Relaxed structures: Os(0001) on Sn-ended Zr2SnC(0001) (211 MAX structure)

The metal film is strained to fit the substrate, and the learned potential PET-MAD placed it. DFT then relaxed the substrate's upper half and the film's two nearest planes, with the rest of the film rigid.

The interface (18 C, 52 Os, 18 Sn and 36 Zr atoms), relaxed in r2SCAN+rVV10:
124
Lattice="-5.0483 -8.7439 0 10.0966 0 0 0 0 32.0567" pbc="T T F"
Zr -1.684 -6.796 5.5
Zr 1.681 -6.796 5.5
Zr 5.047 -6.796 5.5
Zr -0.002 -3.882 5.5
Zr 3.364 -3.882 5.5
Zr 6.729 -3.882 5.5
Zr 1.681 -0.967 5.5
Zr 5.047 -0.967 5.5
Zr 8.412 -0.967 5.5
C -1.684 -8.739 6.723
C 1.681 -8.739 6.723
C 5.047 -8.739 6.723
C -0.002 -5.825 6.723
C 3.364 -5.825 6.723
C 6.729 -5.825 6.723
C 1.681 -2.91 6.723
C 5.047 -2.91 6.723
C 8.412 -2.91 6.723
Zr -3.367 -7.768 7.977
Zr -0.002 -7.768 7.977
Zr 3.364 -7.768 7.977
Zr -1.684 -4.854 7.977
Zr 1.681 -4.854 7.977
Zr 5.047 -4.854 7.977
Zr -0.002 -1.939 7.977
Zr 3.364 -1.939 7.977
Zr 6.73 -1.939 7.977
Sn -1.683 -6.801 10.399
Sn 1.683 -6.801 10.399
Sn 5.048 -6.801 10.399
Sn 0 -3.886 10.399
Sn 3.366 -3.886 10.399
Sn 6.731 -3.886 10.399
Sn 1.683 -0.972 10.399
Sn 5.048 -0.972 10.399
Sn 8.414 -0.972 10.399
Zr -3.373 -7.771 12.82
Zr -0.001 -7.776 12.82
Zr 3.365 -7.774 12.815
Zr -1.681 -4.855 12.82
Zr 1.686 -4.86 12.816
Zr 5.049 -4.853 12.815
Zr -0.002 -1.942 12.814
Zr 3.362 -1.943 12.814
Zr 6.732 -1.938 12.815
C 5.043 -8.729 14.077
C 0.003 -5.839 14.067
C 3.358 -5.826 14.063
C 6.728 -5.816 14.066
C -1.665 -2.916 14.071
C 1.691 -2.911 14.059
C 5.051 -2.917 14.059
C 3.353 -0.005 14.065
C 6.719 -0.01 14.076
Zr -1.695 -6.803 15.29
Zr 1.697 -6.818 15.298
Zr 5.045 -6.764 15.296
Zr 0.036 -3.906 15.294
Zr 3.373 -3.882 15.305
Zr 6.743 -3.856 15.296
Zr 1.659 -0.983 15.3
Zr 5.011 -0.985 15.3
Zr 8.412 -0.972 15.301
Sn -0.201 -7.994 17.722
Sn -3.571 -7.519 17.748
Sn -1.395 -4.894 17.688
Sn 3.245 -7.868 17.788
Sn 1.86 -5.022 17.779
Sn 5.151 -4.619 17.781
Sn 3.178 -1.984 17.782
Sn 6.886 -1.956 17.779
Sn 0.001 -1.846 17.772
Os 3.438 -3.837 20.028
Os 4.63 -8.54 20.083
Os 2.635 -6.515 20.11
Os 5.417 -5.875 20.13
Os 0.689 -4.52 20.131
Os 6.167 -3.198 20.107
Os -1.229 -2.5 20.107
Os 1.522 -1.799 20.102
Os 4.228 -1.103 20.113
Os 6.94 -0.456 20.094
Os -2.756 -7.858 20.188
Os -0.063 -7.192 20.188
Os -1.988 -5.187 20.192
Os 3.066 -8.096 22.192
Os 5.771 -7.434 22.216
Os -1.602 -6.747 22.247
Os 1.114 -6.057 22.219
Os 3.83 -5.4 22.182
Os 6.534 -4.738 22.22
Os -0.835 -4.047 22.222
Os 1.894 -3.385 22.177
Os 4.605 -2.716 22.174
Os 7.322 -2.034 22.194
Os -0.058 -1.369 22.191
Os 2.684 -0.705 22.214
Os 5.399 -0.022 22.215
Os 4.609 -8.542 24.303
Os -2.769 -7.869 24.303
Os -0.051 -7.197 24.303
Os 2.667 -6.524 24.303
Os 5.386 -5.851 24.303
Os -1.992 -5.179 24.303
Os 0.726 -4.506 24.303
Os 3.444 -3.834 24.303
Os 6.162 -3.161 24.303
Os -1.216 -2.488 24.303
Os 1.502 -1.816 24.303
Os 4.221 -1.143 24.303
Os 6.939 -0.471 24.303
Os 3.056 -8.093 26.459
Os 5.774 -7.421 26.459
Os -1.604 -6.748 26.459
Os 1.114 -6.076 26.459
Os 3.832 -5.403 26.459
Os 6.551 -4.73 26.459
Os -0.827 -4.058 26.459
Os 1.891 -3.385 26.459
Os 4.609 -2.713 26.459
Os 7.327 -2.04 26.459
Os -0.051 -1.367 26.459
Os 2.667 -0.695 26.459
Os 5.386 -0.022 26.459

The substrate's slab alone (18 C, 18 Sn and 36 Zr atoms), relaxed in r2SCAN+rVV10:
72
Lattice="-5.0483 -8.7439 0 10.0966 0 0 0 0 32.0567" pbc="T T F"
Zr -1.684 -6.796 5.5
Zr 1.681 -6.796 5.5
Zr 5.047 -6.796 5.5
Zr -0.002 -3.882 5.5
Zr 3.364 -3.882 5.5
Zr 6.729 -3.882 5.5
Zr 1.681 -0.967 5.5
Zr 5.047 -0.967 5.5
Zr 8.412 -0.967 5.5
C -1.684 -8.739 6.723
C 1.681 -8.739 6.723
C 5.047 -8.739 6.723
C -0.002 -5.825 6.723
C 3.364 -5.825 6.723
C 6.729 -5.825 6.723
C 1.681 -2.91 6.723
C 5.047 -2.91 6.723
C 8.412 -2.91 6.723
Zr -3.367 -7.768 7.977
Zr -0.002 -7.768 7.977
Zr 3.364 -7.768 7.977
Zr -1.684 -4.854 7.977
Zr 1.681 -4.854 7.977
Zr 5.047 -4.854 7.977
Zr -0.002 -1.939 7.977
Zr 3.364 -1.939 7.977
Zr 6.73 -1.939 7.977
Sn -1.683 -6.801 10.399
Sn 1.683 -6.801 10.399
Sn 5.048 -6.801 10.399
Sn 0 -3.886 10.399
Sn 3.366 -3.886 10.399
Sn 6.731 -3.886 10.399
Sn 1.683 -0.972 10.399
Sn 5.048 -0.972 10.399
Sn 8.414 -0.972 10.399
Zr -3.36 -7.77 12.806
Zr 0.008 -7.772 12.808
Zr 3.372 -7.772 12.812
Zr -1.675 -4.856 12.806
Zr 1.689 -4.858 12.81
Zr 5.053 -4.857 12.807
Zr 0.007 -1.942 12.81
Zr 3.371 -1.943 12.807
Zr 6.738 -1.941 12.809
C -1.677 -8.742 14.048
C -3.358 -5.826 14.049
C 1.692 -8.742 14.058
C 0.009 -5.831 14.054
C 3.371 -5.829 14.059
C -1.677 -2.913 14.053
C 1.691 -2.914 14.055
C 5.052 -2.914 14.052
C 0.01 -0.001 14.055
Zr -1.675 -6.798 15.298
Zr 1.693 -6.802 15.311
Zr 5.061 -6.8 15.3
Zr 0.008 -3.889 15.301
Zr 3.372 -3.889 15.305
Zr 6.736 -3.881 15.299
Zr 1.694 -0.969 15.307
Zr 5.055 -0.969 15.297
Zr 8.425 -0.973 15.311
Sn -3.36 -7.786 17.862
Sn -0.059 -7.792 17.895
Sn 3.418 -7.732 17.89
Sn 5.076 -4.873 17.893
Sn -1.735 -4.815 17.854
Sn 1.623 -4.839 17.893
Sn 0.007 -1.987 17.89
Sn 3.378 -1.947 17.891
Sn 6.694 -1.892 17.884

The substrate's slab alone (18 C, 18 Sn and 36 Zr atoms), relaxed in r2SCAN+rVV10:
72
Lattice="-5.0483 -8.7439 0 10.0966 0 0 0 0 32.0567" pbc="T T F"
Zr -1.684 -6.796 5.5
Zr 1.681 -6.796 5.5
Zr 5.047 -6.796 5.5
Zr -0.002 -3.882 5.5
Zr 3.364 -3.882 5.5
Zr 6.729 -3.882 5.5
Zr 1.681 -0.967 5.5
Zr 5.047 -0.967 5.5
Zr 8.412 -0.967 5.5
C -1.684 -8.739 6.723
C 1.681 -8.739 6.723
C 5.047 -8.739 6.723
C -0.002 -5.825 6.723
C 3.364 -5.825 6.723
C 6.729 -5.825 6.723
C 1.681 -2.91 6.723
C 5.047 -2.91 6.723
C 8.412 -2.91 6.723
Zr -3.367 -7.768 7.977
Zr -0.002 -7.768 7.977
Zr 3.364 -7.768 7.977
Zr -1.684 -4.854 7.977
Zr 1.681 -4.854 7.977
Zr 5.047 -4.854 7.977
Zr -0.002 -1.939 7.977
Zr 3.364 -1.939 7.977
Zr 6.73 -1.939 7.977
Sn -1.683 -6.801 10.399
Sn 1.683 -6.801 10.399
Sn 5.048 -6.801 10.399
Sn 0 -3.886 10.399
Sn 3.366 -3.886 10.399
Sn 6.731 -3.886 10.399
Sn 1.683 -0.972 10.399
Sn 5.048 -0.972 10.399
Sn 8.414 -0.972 10.399
Zr -3.365 -7.772 12.805
Zr 0 -7.772 12.805
Zr 3.366 -7.772 12.805
Zr -1.683 -4.858 12.805
Zr 1.683 -4.858 12.805
Zr 5.048 -4.858 12.805
Zr 0 -1.943 12.805
Zr 3.365 -1.943 12.805
Zr 6.731 -1.943 12.805
C -3.366 -5.829 14.052
C 0 -5.829 14.052
C 3.365 -5.829 14.052
C -1.683 -2.915 14.052
C 1.683 -2.915 14.052
C 5.048 -2.915 14.052
C 0 0 14.052
C 3.365 0 14.052
C 6.731 0 14.052
Zr -1.683 -6.8 15.295
Zr 1.683 -6.8 15.295
Zr 5.048 -6.8 15.295
Zr 0 -3.886 15.295
Zr 3.366 -3.886 15.295
Zr 6.731 -3.886 15.295
Zr 1.683 -0.971 15.295
Zr 5.048 -0.971 15.295
Zr 8.414 -0.971 15.295
Sn -3.366 -7.774 17.868
Sn 0 -7.774 17.868
Sn 3.365 -7.774 17.868
Sn -1.683 -4.859 17.868
Sn 1.683 -4.859 17.868
Sn 5.048 -4.859 17.868
Sn 0 -1.944 17.868
Sn 3.365 -1.944 17.868
Sn 6.731 -1.944 17.868

The strained film alone (52 Os atoms), relaxed in r2SCAN+rVV10:
52
Lattice="-5.0483 -8.7439 0 10.0966 0 0 0 0 32.0567" pbc="T T F"
Os 4.607 -8.543 20.272
Os -2.771 -7.87 20.272
Os -0.053 -7.197 20.272
Os 2.666 -6.525 20.272
Os 5.384 -5.852 20.272
Os -1.994 -5.18 20.272
Os 0.724 -4.507 20.272
Os 3.442 -3.834 20.272
Os 6.16 -3.162 20.272
Os -1.218 -2.489 20.272
Os 1.5 -1.817 20.272
Os 4.219 -1.144 20.272
Os 6.937 -0.471 20.272
Os 3.054 -8.094 22.32
Os 5.772 -7.422 22.32
Os -1.606 -6.749 22.32
Os 1.112 -6.077 22.32
Os 3.831 -5.404 22.32
Os 6.549 -4.731 22.32
Os -0.829 -4.059 22.32
Os 1.889 -3.386 22.32
Os 4.607 -2.714 22.32
Os 7.325 -2.041 22.32
Os -0.053 -1.368 22.32
Os 2.666 -0.696 22.32
Os 5.384 -0.023 22.32
Os 4.607 -8.543 24.435
Os -2.771 -7.87 24.435
Os -0.053 -7.198 24.435
Os 2.665 -6.525 24.435
Os 5.383 -5.853 24.435
Os -1.995 -5.18 24.435
Os 0.724 -4.508 24.435
Os 3.442 -3.835 24.435
Os 6.16 -3.162 24.435
Os -1.218 -2.49 24.435
Os 1.5 -1.817 24.435
Os 4.218 -1.145 24.435
Os 6.937 -0.472 24.435
Os 3.053 -8.095 26.591
Os 5.772 -7.422 26.591
Os -1.606 -6.75 26.591
Os 1.112 -6.077 26.591
Os 3.83 -5.404 26.591
Os 6.548 -4.732 26.591
Os -0.83 -4.059 26.591
Os 1.889 -3.386 26.591
Os 4.607 -2.714 26.591
Os 7.325 -2.041 26.591
Os -0.053 -1.369 26.591
Os 2.665 -0.696 26.591
Os 5.383 -0.023 26.591
